Relaxed surfaces of Cu2V2O7 (C2/c)

Miller indices refer to the conventional cell with roughly a = 7.7 Å, b = 8.0 Å, c = 10.1 Å, beta = 110.2°. A slab's termination, or an adsorbate's site, needn't be the most stable one. Unless it was free, the lattice is the bulk crystal's, which may come from another functional.

A (100) slab with H added as an adsorbate (8 Cu, 1 H, 28 O and 8 V atoms, net moment 0.2 μB), relaxed in r2SCAN with the first 23 atoms held:
45
Lattice="7.9501 0 0 0 10.0882 0 0 0 21.8494" pbc="T T F"
O 5.397 7.18 6.261
O 7.294 0.706 7
O 0.684 5.644 7.051
Cu 0.582 9.46 7.546
Cu 7.432 4.358 7.64
O 5.943 3.177 7.739
O 2.014 8.166 7.723
V 5.866 7.319 7.777
O 7.319 8.164 7.943
O 1.985 0.625 8.02
O 4.765 0.644 8.017
V 6.214 1.421 8.046
O 3.239 5.698 8.095
V 1.76 6.46 8.065
O 0.628 3.003 8.28
Cu 4.543 4.371 8.298
Cu 3.407 9.415 8.298
O 6.133 5.602 8.598
O 3.257 3.021 8.773
O 4.693 8.065 8.773
V 1.872 2.114 8.88
O 6.914 1.205 9.675
O 1.036 6.249 9.675
V 6.11 5.431 10.476
O 1.731 1.776 10.715
O 4.678 4.653 10.705
O 3.236 9.523 10.674
Cu 4.555 8.189 11.023
O 7.308 4.47 11.061
V 6.212 1.078 11.311
V 1.744 6.067 11.318
O 6.037 6.973 11.287
Cu 3.554 3.29 11.399
O 3.166 6.903 11.362
O 4.713 1.835 11.453
V 2.162 0.269 11.636
Cu 0.541 3.148 11.745
O 2.027 4.351 11.73
O 5.986 9.458 11.653
Cu 7.422 8.165 11.845
O 0.807 9.468 11.904
O 7.3 1.822 12.337
O 0.639 6.774 12.355
O 2.83 0.693 13.218
H 3.753 0.983 13.157

A (100) slab with H added as an adsorbate (8 Cu, 1 H, 28 O and 8 V atoms, net moment 0.1 μB), relaxed in r2SCAN with the first 23 atoms held:
45
Lattice="7.9501 0 0 0 10.0882 0 0 0 21.8494" pbc="T T F"
O 5.397 7.18 6.261
O 7.294 0.706 7
O 0.684 5.644 7.051
Cu 0.582 9.46 7.546
Cu 7.432 4.358 7.64
O 5.943 3.177 7.739
O 2.014 8.166 7.723
V 5.866 7.319 7.777
O 7.319 8.164 7.943
O 1.985 0.625 8.02
O 4.765 0.644 8.017
V 6.214 1.421 8.046
O 3.239 5.698 8.095
V 1.76 6.46 8.065
O 0.628 3.003 8.28
Cu 4.543 4.371 8.298
Cu 3.407 9.415 8.298
O 6.133 5.602 8.598
O 3.257 3.021 8.773
O 4.693 8.065 8.773
V 1.872 2.114 8.88
O 6.914 1.205 9.675
O 1.036 6.249 9.675
V 6.053 5.442 10.482
O 3.099 9.421 10.601
O 1.748 1.857 10.717
O 4.605 4.69 10.715
Cu 4.458 8.182 10.966
O 7.22 4.455 11.087
V 6.14 1.077 11.249
O 4.75 1.93 11.244
O 5.997 7.017 11.235
Cu 3.439 3.288 11.298
V 1.693 6.097 11.343
O 3.134 6.888 11.427
V 2.113 0.271 11.642
O 5.838 9.518 11.558
Cu 0.511 3.178 11.788
O 1.975 4.395 11.785
Cu 7.354 8.239 11.8
O 0.577 9.661 12.035
O 0.572 6.859 12.327
O 7.256 1.806 12.511
H 7.812 1.013 12.74
O 2.843 0.676 13.002

A (100) slab (8 Cu, 28 O and 8 V atoms), relaxed in r2SCAN with the first 23 atoms held:
44
Lattice="7.9501 0 0 0 10.0882 0 0 0 21.8494" pbc="T T F"
O 5.397 7.18 6.261
O 7.294 0.706 7
O 0.684 5.644 7.051
Cu 0.582 9.46 7.546
Cu 7.432 4.358 7.64
O 5.943 3.177 7.739
O 2.014 8.166 7.723
V 5.866 7.319 7.777
O 7.319 8.164 7.943
O 1.985 0.625 8.02
O 4.765 0.644 8.017
V 6.214 1.421 8.046
O 3.239 5.698 8.095
V 1.76 6.46 8.065
O 0.628 3.003 8.28
Cu 4.543 4.371 8.298
Cu 3.407 9.415 8.298
O 6.133 5.602 8.598
O 3.257 3.021 8.773
O 4.693 8.065 8.773
V 1.872 2.114 8.88
O 6.914 1.205 9.675
O 1.036 6.249 9.675
V 6.037 5.429 10.496
O 3.242 9.516 10.535
O 1.827 1.934 10.771
O 4.613 4.624 10.764
Cu 4.502 8.241 11.027
O 7.271 4.523 11.098
O 4.704 1.878 11.239
Cu 3.429 3.229 11.241
V 6.173 1.085 11.286
V 1.709 6.114 11.325
O 5.962 6.96 11.283
O 3.139 6.92 11.373
O 0.644 9.491 11.503
V 2.116 0.22 11.573
Cu 0.503 3.176 11.703
O 1.982 4.366 11.7
O 5.903 9.483 11.656
Cu 7.346 8.197 11.809
O 7.249 1.896 12.296
O 0.604 6.837 12.337
O 2.656 0.377 13.064
